Relaxed structures from a DFT study of the reaction O-SiMe3* + Al2Me6 → O-Al2Me5* + SiMe4 (inhibitor's displacement; following O-H* + SiMe3(NMe2) → O-SiMe3* + HNMe2; the grafted Si is bonded to one O of the surface) on α-cristobalite SiO2(101) with 4.9 single silanols per nm²

They can include metastable forms and reference structures, such as a clean host or a free molecule. Learned potentials proposed many of the starting structures, and made any amorphous part.

A slab (Al2C5H30O64Si32), relaxed in r2SCAN+rVV10 with the first 40 atoms held:
133
Lattice="12.8567 0 0 -2.0524 12.6918 0 0 0 27.5" pbc="T T F"
H 7.08 2.814 6
H 3.353 5.987 6
H -0.375 9.16 6
H 8.755 12.333 6
H 1.73 0.184 6.474
H 10.859 3.357 6.474
H 7.132 6.53 6.474
H 3.405 9.703 6.474
O 5.86 1.102 7.332
O 2.133 4.275 7.332
O 11.262 7.448 7.332
O 7.535 10.621 7.332
Si 6.589 2.542 7.355
Si 2.862 5.715 7.355
Si -0.866 8.888 7.355
Si 8.264 12.061 7.355
Si 2.254 0.294 7.843
O 9.266 0.518 7.774
Si 11.383 3.467 7.843
O 5.539 3.691 7.774
Si 7.656 6.64 7.843
O 1.812 6.864 7.774
Si 3.929 9.813 7.843
O 10.942 10.037 7.774
O 0 2.816 7.898
O 9.129 5.989 7.898
O 5.402 9.162 7.898
O 1.675 12.335 7.898
Si 5.232 0.017 8.345
O 2.383 1.84 8.29
Si 1.505 3.19 8.345
O 11.512 5.013 8.29
Si 10.634 6.363 8.345
O 7.785 8.186 8.29
Si 6.907 9.536 8.345
O 4.058 11.358 8.29
O 7.806 2.577 8.414
O 4.078 5.75 8.414
O 0.351 8.923 8.414
O 9.48 12.096 8.414
Si 9.1 1.715 8.855
O 10.407 2.667 8.868
Si 5.382 4.895 8.854
O 6.682 5.851 8.864
Si 1.65 8.066 8.856
O 2.955 9.019 8.861
Si 10.781 11.237 8.856
O -0.778 12.199 8.862
O 5.256 0.671 9.82
O 10.627 7.028 9.806
O 6.991 10.194 9.806
O 1.472 3.792 9.853
O 8.853 1.136 10.346
O 5.217 4.35 10.369
O 1.47 7.5 10.359
O 10.614 10.657 10.355
O 5.508 8.492 11.145
Si 6.289 9.908 11.215
O 1.701 11.705 11.187
Si 4.576 0.396 11.252
Si 0.847 3.6 11.336
O 9.301 5.295 11.265
Si 9.992 6.762 11.258
O 0.02 2.208 11.381
O 5.234 11.1 11.496
O 3.602 1.623 11.641
O 8.919 7.923 11.607
O -0.111 4.838 11.722
Si 9.365 1.288 11.876
Si 5.714 4.575 11.898
Si 1.954 7.754 11.888
Si 11.08 10.85 11.897
O 10.832 0.648 12.026
O 3.432 7.14 12.127
O 7.181 3.97 12.153
O 2.087 9.321 12.231
O -0.302 10.268 12.171
O 9.485 2.839 12.296
O 5.806 6.136 12.299
O 11.187 6.888 12.326
Si 4.978 7.517 12.335
O -1.692 12.417 12.29
O 5.752 0.383 12.375
Si 12.344 1.076 12.414
O 2.065 3.585 12.41
Si 8.746 4.273 12.408
O 7.41 9.946 12.376
Si 1.245 10.699 12.399
Si 3.41 2.781 12.743
Si 8.728 9.071 12.74
Si 5.003 12.184 12.66
O 8.334 0.455 12.836
O 4.658 3.787 12.842
Si -0.383 6.031 12.8
O 10.014 10.045 12.816
O 0.92 6.99 12.866
O 5.236 8.321 13.741
O 1.603 11.43 13.774
O 12.454 1.698 13.903
O 8.999 4.948 13.861
H 4.938 10.339 13.986
O 4.601 11.26 14.002
H 6.114 8.201 14.133
H 3.416 1.063 14.214
O 3.255 2.024 14.218
H 9.918 4.972 14.175
O -0.865 5.481 14.241
O 8.346 8.391 14.168
H 8.802 7.585 14.432
H -0.064 1.173 14.634
H 0.714 3.601 14.849
H -0.201 5.016 14.787
H 1.923 4.923 14.965
H 2.714 8.634 15.043
Al 2.858 11.221 15.017
H 5.471 1.025 15.547
C 1.448 4.092 15.495
H 1.752 0.197 15.822
C 2.88 9.427 15.777
C 5.19 0.12 16.096
Al 2.672 2.65 16.055
H 5.04 3.623 16.259
H 3.809 9.185 16.302
H 0.949 4.492 16.386
H 2.077 9.339 16.517
C 1.678 1.006 16.563
H 4.337 0.382 16.724
H 0.611 1.225 16.697
H 3.966 12.613 16.786
C 4.277 3.301 16.976
H 2.004 0.564 17.509
H 4.759 2.587 17.647
H 4.024 4.187 17.568

A slab (Al2C5H30O64Si32), relaxed in r2SCAN+rVV10 with the first 40 atoms held:
133
Lattice="12.8567 0 0 -2.0524 12.6918 0 0 0 27.5" pbc="T T F"
H 7.08 2.814 6
H 3.353 5.987 6
H -0.375 9.16 6
H 8.755 12.333 6
H 1.73 0.184 6.474
H 10.859 3.357 6.474
H 7.132 6.53 6.474
H 3.405 9.703 6.474
O 5.86 1.102 7.332
O 2.133 4.275 7.332
O 11.262 7.448 7.332
O 7.535 10.621 7.332
Si 6.589 2.542 7.355
Si 2.862 5.715 7.355
Si -0.866 8.888 7.355
Si 8.264 12.061 7.355
Si 2.254 0.294 7.843
O 9.266 0.518 7.774
Si 11.383 3.467 7.843
O 5.539 3.691 7.774
Si 7.656 6.64 7.843
O 1.812 6.864 7.774
Si 3.929 9.813 7.843
O 10.942 10.037 7.774
O 0 2.816 7.898
O 9.129 5.989 7.898
O 5.402 9.162 7.898
O 1.675 12.335 7.898
Si 5.232 0.017 8.345
O 2.383 1.84 8.29
Si 1.505 3.19 8.345
O 11.512 5.013 8.29
Si 10.634 6.363 8.345
O 7.785 8.186 8.29
Si 6.907 9.536 8.345
O 4.058 11.358 8.29
O 7.806 2.577 8.414
O 4.078 5.75 8.414
O 0.351 8.923 8.414
O 9.48 12.096 8.414
Si 9.103 1.717 8.85
Si 5.376 4.892 8.845
Si 1.654 8.067 8.837
O 10.406 2.675 8.865
O 6.682 5.844 8.865
O 2.953 9.023 8.864
Si 10.777 11.237 8.852
O -0.776 12.193 8.865
O 5.275 0.646 9.829
O 1.515 3.811 9.846
O 10.661 6.99 9.838
O 6.927 10.203 9.811
O 8.907 1.127 10.338
O 5.161 4.302 10.328
O 1.49 7.44 10.314
O 10.579 10.647 10.343
Si 4.676 0.396 11.305
O 0.19 2.114 11.334
Si 0.969 3.525 11.336
O 9.358 5.296 11.337
Si 10.08 6.738 11.321
O 5.663 8.474 11.289
Si 6.356 9.934 11.294
O 1.826 11.687 11.306
O 3.674 1.609 11.666
O 9.051 7.9 11.735
O 5.296 11.079 11.697
Si 9.481 1.278 11.843
Si 5.772 4.474 11.814
O -0.068 4.696 11.788
Si 2.106 7.681 11.789
Si -1.686 10.791 11.844
O 7.235 3.79 11.889
O -0.217 10.138 11.944
O 10.956 0.635 11.952
O 3.561 7.02 11.965
O 2.216 9.239 12.141
O 5.95 6.028 12.207
O 9.617 2.835 12.265
Si 8.737 4.186 12.331
Si 5.089 7.39 12.349
O 7.587 10.005 12.336
O -1.568 12.345 12.278
O 5.864 0.415 12.4
Si 12.471 1.011 12.372
O 2.162 3.584 12.422
O 11.312 6.791 12.387
Si 1.302 10.564 12.353
Si -0.208 5.978 12.738
O 8.474 0.513 12.843
Si 3.491 2.743 12.804
O 4.778 3.725 12.841
O 1.082 6.922 12.793
Si 8.837 9.104 12.806
Si 5.122 12.245 12.817
O 10.184 10.003 12.86
O 8.809 4.854 13.811
O 12.57 1.656 13.861
O 5.142 7.975 13.857
O 1.431 11.059 13.855
H 6.007 8.185 14.229
O 3.227 2.109 14.272
O -0.394 5.484 14.333
O 8.396 8.55 14.261
O 4.958 11.661 14.314
H -0.13 4.576 14.535
H 4.162 11.159 14.513
H 0.058 1.085 14.557
H 3.898 1.516 14.62
H 8.569 4.325 14.574
H -0.524 8.891 14.579
H 8.95 7.935 14.757
H -1.605 11.575 15.02
H 1.154 8.427 15.16
H 9.836 6.428 15.271
C 0.09 8.493 15.391
Al 0.809 10.775 15.461
H 1.485 0.166 15.685
C -0.839 11.797 15.77
Al -0.568 6.646 15.926
C 10.342 6.698 16.204
H -0.12 8.976 16.355
H 9.997 7.685 16.532
H 3.014 9.949 16.51
H 1.66 5.675 16.795
C 2.252 10.69 16.776
H -1.291 11.659 16.755
H 2.77 11.651 16.87
H 9.985 5.983 16.951
C 0.625 5.693 17.148
H 0.324 4.653 17.311
H 1.901 10.431 17.779
H 0.643 6.158 18.139

A slab (Al2C5H30O64Si32), relaxed in r2SCAN+rVV10 with the first 40 atoms held:
133
Lattice="12.8567 0 0 -2.0524 12.6918 0 0 0 27.5" pbc="T T F"
H 7.08 2.814 6
H 3.353 5.987 6
H -0.375 9.16 6
H 8.755 12.333 6
H 1.73 0.184 6.474
H 10.859 3.357 6.474
H 7.132 6.53 6.474
H 3.405 9.703 6.474
O 5.86 1.102 7.332
O 2.133 4.275 7.332
O 11.262 7.448 7.332
O 7.535 10.621 7.332
Si 6.589 2.542 7.355
Si 2.862 5.715 7.355
Si -0.866 8.888 7.355
Si 8.264 12.061 7.355
Si 2.254 0.294 7.843
O 9.266 0.518 7.774
Si 11.383 3.467 7.843
O 5.539 3.691 7.774
Si 7.656 6.64 7.843
O 1.812 6.864 7.774
Si 3.929 9.813 7.843
O 10.942 10.037 7.774
O 0 2.816 7.898
O 9.129 5.989 7.898
O 5.402 9.162 7.898
O 1.675 12.335 7.898
Si 5.232 0.017 8.345
O 2.383 1.84 8.29
Si 1.505 3.19 8.345
O 11.512 5.013 8.29
Si 10.634 6.363 8.345
O 7.785 8.186 8.29
Si 6.907 9.536 8.345
O 4.058 11.358 8.29
O 7.806 2.577 8.414
O 4.078 5.75 8.414
O 0.351 8.923 8.414
O 9.48 12.096 8.414
Si 9.099 1.718 8.842
Si 5.381 4.894 8.849
O 10.409 2.666 8.867
O 6.682 5.848 8.866
Si 1.649 8.069 8.864
O 2.959 9.014 8.862
Si 10.775 11.237 8.854
O -0.775 12.19 8.865
O 5.294 0.633 9.834
O 10.663 7.003 9.822
O 6.942 10.168 9.824
O 1.547 3.795 9.851
O 8.821 1.135 10.315
O 5.207 4.317 10.353
O 1.453 7.545 10.384
O 10.54 10.679 10.351
O 0.129 2.062 11.198
O 9.284 5.263 11.22
O 5.556 8.437 11.233
O 1.845 11.543 11.172
Si 4.659 0.27 11.267
Si 0.903 3.478 11.298
Si 10.03 6.702 11.269
Si 6.301 9.877 11.27
O 3.589 1.446 11.62
O 5.254 11.052 11.623
O -0.092 4.672 11.716
O 8.985 7.869 11.651
Si 9.378 1.284 11.82
O 10.839 0.603 11.886
Si 5.718 4.498 11.878
Si 1.937 7.707 11.928
Si 11.061 10.826 11.878
O -0.314 10.219 12
O 7.193 3.901 12.114
O 3.424 7.104 12.102
O 9.557 2.835 12.24
Si 12.335 1.05 12.287
O 5.769 6.042 12.326
O -1.71 12.377 12.344
O 5.788 0.309 12.422
O 2.072 3.4 12.436
Si 8.755 4.231 12.359
O 11.212 6.715 12.367
Si 4.97 7.448 12.381
O 2.007 9.238 12.432
O 7.473 9.904 12.38
Si 1.201 10.647 12.382
Si 3.449 2.617 12.697
O 8.367 0.527 12.817
O 4.684 3.64 12.803
Si -0.346 5.855 12.796
Si 8.769 9.024 12.77
O 10.06 9.993 12.84
Si 5.086 12.17 12.789
O 0.939 6.83 12.856
O 12.389 1.88 13.679
O 1.314 11.498 13.72
O 8.985 4.903 13.825
O 5.145 8.157 13.835
O 3.416 1.841 14.196
H 9.897 4.901 14.15
O -0.771 5.245 14.241
H 6.047 8.222 14.178
O 8.399 8.343 14.201
O 5.007 11.484 14.245
H 4.676 10.582 14.302
H 11.843 1.544 14.407
H 8.772 7.477 14.392
H -0.298 4.5 14.63
H 3.971 2.289 14.849
H 9.24 12.04 14.872
Al 1.235 12.666 14.989
H 0.858 0.545 15.083
H 10.232 0.741 15.091
C 10.904 0.051 15.618
H 5.736 0.437 15.719
C 1.492 0.057 15.826
H 0.487 2.978 15.913
H -0.911 11.746 16.075
C 4.789 0.199 16.209
H 8.179 12.15 16.25
H 11.694 3.325 16.448
H 1.657 0.662 16.723
C -0.25 2.77 16.698
H 2.922 11.977 16.783
Al 12.267 0.819 16.854
H 4.589 0.98 16.953
H 0.138 3.208 17.622
H 10.376 11.56 18.537
C 10.354 12.652 18.607
H 11.541 0.212 19.23
H 0.437 0.267 19.169
